Computed properties of SrPbPBr (Pmm2)

This crystal was derived from BaPbPI (Pmm2; itself a randomly generated crystal) by replacing I by Br, then replacing Ba by Sr.

Method
VASP relaxed the cell in r2SCAN, with PBE PAW potentials (P, Br, Sr_sv, Pb_d), a 520 eV cutoff, Gaussian smearing of 0.02 eV. That geometry also served for the hybrid HSE06 (VASP). A copy was also relaxed with PBEsol (GPAW).

Computing times, on virtual CPUs of a shared Intel Xeon server
Method | k-points | One run
r2SCAN (VASP) | 6×5×4 | not given
r2SCAN (GPAW) | 6×5×4 | 2.4 min on 2 CPUs
PBEsol (GPAW) | 6×5×4 | 57 s on 2 CPUs
LAK (VASP) | 6×5×4 | not given
HSE06 (VASP) | 4×3×2 | not given
One run is the wall time to compute the 4-atom cell from scratch, at fixed geometry with those k-points, plus any analysis of its bands, orbitals and charges, which differs between methods.

A machine-learned potential finds that this structure, once disturbed, distorts and gains at least 305 meV per atom. Spin-orbit coupling is left out of the properties listed below, though the crystal holds Pb. The formation energy's elemental references include the Br2 molecule and orthorhombic P.

Structure
data_SrPbPBr
_symmetry_space_group_name_H-M 'Pmm2'
_symmetry_Int_Tables_number 25
_cell_length_a 4.201
_cell_length_b 4.938
_cell_length_c 8.087
_cell_angle_alpha 90
_cell_angle_beta 90
_cell_angle_gamma 90
loop_
_atom_site_label
_atom_site_fract_x
_atom_site_fract_y
_atom_site_fract_z
P1 0.5 0 0.3038
Br1 0 0.5 0.8454
Sr1 0.5 0.5 0.1016
Pb1 0 0 0.5131

Stability
At 0 K, r2SCAN finds it unstable, with imaginary vibration at the zone centre (down to 27i cm⁻¹).

Properties
Property | Method and value
Band gap (eV) | r2SCAN gives 0.35, HSE06 gives 0.72, PBEsol gives 0.13
Formation energy (eV/atom) | r2SCAN gives −0.966, PBEsol gives −0.776
Volume per atom (Å³) | r2SCAN gives 41.94, PBEsol gives 39.99
Harmonic-mean hole mass (m_e) | r2SCAN gives 1.10

In r2SCAN the gap is indirect; the conduction edge is mainly Pb p. The machine-learned potential MACE-MPA-0 has no result, as it relaxes the parent to another structure.